Relaxed structures: Pmn21 AgCd2GaS4(010) on Fd-3m Ge(111)

1 cell of AgCd2GaS4(010) on 4 of Ge(111), with [001] along [1-21]; the film is strained by +4.9% and −1.6% in the plane and −1.3% along its normal. The learned potential PET-MAD placed the film on the substrate, for up to three pairs of terminations. DFT then relaxed up to 6 Å on each side of the interface, with the rest of the substrate held and the rest of the film rigid, and the same atoms of each slab alone.

The interface (8 Ag, 16 Cd, 8 Ga, 56 Ge, 4 H and 32 S atoms), relaxed in r2SCAN+rVV10:
124
Lattice="0 6.9296 0 -8.0016 0 0 0 0 64" pbc="T T F"
H -5.991 1.156 7.345
H -1.99 1.156 7.345
H -7.991 4.621 7.345
H -3.99 4.621 7.345
Ge -5.992 1.157 8.886
Ge -1.992 1.157 8.886
Ge -7.993 4.622 8.886
Ge -3.992 4.622 8.886
Ge -7.994 2.312 9.666
Ge -3.993 2.312 9.666
Ge -5.993 5.776 9.666
Ge -1.992 5.776 9.666
Ge -7.994 2.311 12.111
Ge -3.993 2.311 12.111
Ge -5.994 5.775 12.111
Ge -1.993 5.775 12.111
Ge -7.995 0.001 12.933
Ge -3.994 0.001 12.933
Ge -5.994 3.465 12.933
Ge -1.994 3.465 12.933
Ge -4.001 0 15.382
Ge 0 0 15.382
Ge -6.001 3.465 15.382
Ge -2 3.465 15.382
Ge -6.001 1.155 16.198
Ge -2 1.155 16.198
Ge -4.001 4.62 16.198
Ge 0 4.62 16.198
Ge -6.001 1.155 18.648
Ge -2 1.155 18.648
Ge -4.001 4.62 18.648
Ge 0 4.62 18.648
Ge -4.001 2.31 19.465
Ge 0 2.31 19.465
Ge -6.001 5.775 19.465
Ge -2 5.775 19.465
Ge -4.001 2.31 21.915
Ge 0 2.31 21.915
Ge -6.001 5.775 21.915
Ge -2 5.775 21.915
Ge -4.001 0 22.732
Ge 0 0 22.732
Ge -6.001 3.465 22.732
Ge -2 3.465 22.732
Ge -4.036 0.007 25.204
Ge -0.049 0.016 25.2
Ge -5.974 3.455 25.169
Ge -1.972 3.454 25.17
Ge -7.965 4.611 25.945
Ge -6.054 1.157 26.039
Ge -3.963 4.597 25.958
Ge -2.058 1.171 26.073
Ge -7.957 4.704 28.364
Ge -3.974 4.689 28.386
Ge -6.116 1.111 28.519
Ge -2.119 1.145 28.573
Ge -0.118 2.399 29.218
Ge -4.185 2.382 29.264
Ge -5.942 5.74 29.347
Ge -1.949 5.745 29.314
S -0.413 2.78 31.544
S -4.64 2.65 31.621
Cd -0.946 5.544 31.681
Cd -5.011 5.369 31.759
Ga -6.618 1.835 32.619
Ag -2.477 1.806 32.792
S -6.991 6.55 32.95
S -2.98 6.217 33.084
S -6.647 2.719 34.755
S -2.683 3.05 35.09
Ag -6.782 5.211 35.152
Ga -2.795 5.366 35.164
Cd -4.669 1.825 36.11
Cd -0.663 1.843 36.086
S -4.661 6.184 36.189
S -0.92 6.203 36.167
S -4.852 2.678 38.522
S -0.61 2.682 38.521
Cd -4.747 5.251 38.513
Cd -0.733 5.255 38.52
Ga -6.732 1.849 39.522
S -6.739 6.469 39.522
Ag -2.727 1.765 39.661
S -2.747 6.128 39.804
S -6.749 2.665 41.653
Ag -6.723 5.229 41.798
S -2.738 3.006 41.938
Ga -2.728 5.316 41.936
Cd -4.735 1.792 42.937
Cd -0.746 1.785 42.946
S -4.609 6.148 42.937
S -0.848 6.143 42.937
S -4.852 2.678 45.332
S -0.61 2.682 45.331
Cd -4.747 5.251 45.322
Cd -0.733 5.255 45.33
Ga -6.732 1.849 46.332
S -6.739 6.469 46.332
Ag -2.727 1.765 46.471
S -2.747 6.128 46.614
S -6.749 2.665 48.463
Ag -6.723 5.229 48.608
S -2.738 3.006 48.748
Ga -2.728 5.316 48.746
Cd -4.735 1.792 49.747
S -4.609 6.148 49.747
S -0.848 6.143 49.747
Cd -0.746 1.785 49.756
S -4.852 2.678 52.142
S -0.61 2.682 52.141
Cd -4.747 5.251 52.133
Cd -0.733 5.255 52.14
Ga -6.733 1.856 53.109
S -6.737 6.484 53.099
Ag -2.731 1.745 53.384
S -2.741 6.09 53.431
S -6.734 2.639 55.256
Ag -6.721 5.258 55.439
Ga -2.733 5.303 55.635
S -2.736 2.939 55.692
Cd -4.673 1.365 55.933
Cd -0.799 1.361 55.919
S -4.608 5.987 56.66
S -0.848 5.978 56.65

The strained slab of Pmn21 AgCd2GaS4(010) alone (8 Ag, 16 Cd, 8 Ga and 32 S atoms), relaxed in r2SCAN+rVV10:
64
Lattice="0 6.9296 0 -8.0016 0 0 0 0 38.4" pbc="T T F"
S -4.859 2.587 6.674
S -0.626 2.587 6.674
Cd -4.798 4.89 7.433
Cd -0.685 4.89 7.432
S -6.743 6.464 7.616
Ga -6.743 1.892 7.685
Ag -2.743 1.851 7.882
S -2.742 6.173 8.105
S -6.743 2.689 9.879
Ag -6.745 5.258 9.925
S -2.741 3.082 10.237
Ga -2.741 5.389 10.26
Cd -4.746 1.843 11.181
Cd -0.737 1.844 11.182
S -4.656 6.193 11.198
S -0.829 6.194 11.201
S -4.854 2.699 13.586
S -0.613 2.703 13.585
Cd -4.749 5.272 13.576
Cd -0.735 5.277 13.583
Ga -6.734 1.871 14.586
S -6.742 6.49 14.586
Ag -2.729 1.786 14.725
S -2.75 6.149 14.868
S -6.752 2.686 16.716
Ag -6.726 5.25 16.862
S -2.74 3.027 17.001
Ga -2.73 5.337 16.999
Cd -4.737 1.813 18.001
Cd -0.749 1.806 18.009
S -4.611 6.169 18.001
S -0.85 6.164 18.001
S -4.854 2.699 20.396
S -0.613 2.703 20.395
Cd -4.749 5.272 20.386
Cd -0.735 5.277 20.393
Ga -6.734 1.871 21.396
S -6.742 6.49 21.396
Ag -2.729 1.786 21.535
S -2.75 6.149 21.678
S -6.752 2.686 23.526
Ag -6.726 5.25 23.672
S -2.74 3.027 23.811
Ga -2.73 5.337 23.809
Cd -4.737 1.813 24.811
Cd -0.749 1.806 24.82
S -4.611 6.169 24.811
S -0.85 6.164 24.811
S -4.854 2.699 27.206
S -0.613 2.703 27.205
Cd -4.749 5.272 27.196
Cd -0.735 5.277 27.203
Ga -6.736 1.877 28.173
S -6.74 6.505 28.163
Ag -2.733 1.766 28.447
S -2.743 6.112 28.495
S -6.736 2.66 30.319
Ag -6.724 5.279 30.503
Ga -2.735 5.324 30.699
S -2.739 2.961 30.755
Cd -4.675 1.386 30.996
Cd -0.802 1.383 30.983
S -4.61 6.009 31.724
S -0.85 5.999 31.714
